Relaxed point defects in HfSiO4 (I41/a)

Each is one defect in a periodic cell, named by the atoms that it adds and removes. Nearby atoms may have rearranged, and its site needn't be the most stable one. Unless it was free, the lattice is the bulk crystal's, which may come from another functional.

One interstitial H atom (HHf4O16Si4, net moment 1 μB), relaxed in r2SCAN with the lattice free:
25
Lattice="2.3967 -2.3374 -5.2533 -2.3611 2.3579 -5.2465 4.7785 4.716 -0.0253" pbc="T T T"
Hf 2.428 3.534 -9.21
O 0.773 -0.02 -8.364
O 4.082 2.422 -8.415
O 1.77 2.445 -7.418
O 3.184 4.697 -7.387
H 0.141 1.558 -6.674
Si 2.442 1.179 -6.592
Hf 0.031 3.495 -6.593
Hf 4.788 3.529 -6.599
O 1.198 0.426 -5.773
O 3.668 1.917 -5.777
O 1.16 5.117 -5.769
O -1.259 1.942 -5.648
O 3.636 -0.421 -4.771
O 1.165 2.77 -4.765
O 5.911 2.8 -4.781
O 3.659 4.267 -4.779
Si 2.394 -1.178 -3.986
Si 2.415 3.522 -3.977
Hf -0.005 1.179 -3.92
O 1.645 0.064 -3.175
O 3.161 2.304 -3.149
O 0.765 2.285 -2.155
O 4.03 4.757 -2.153
Si 4.733 3.517 -1.323
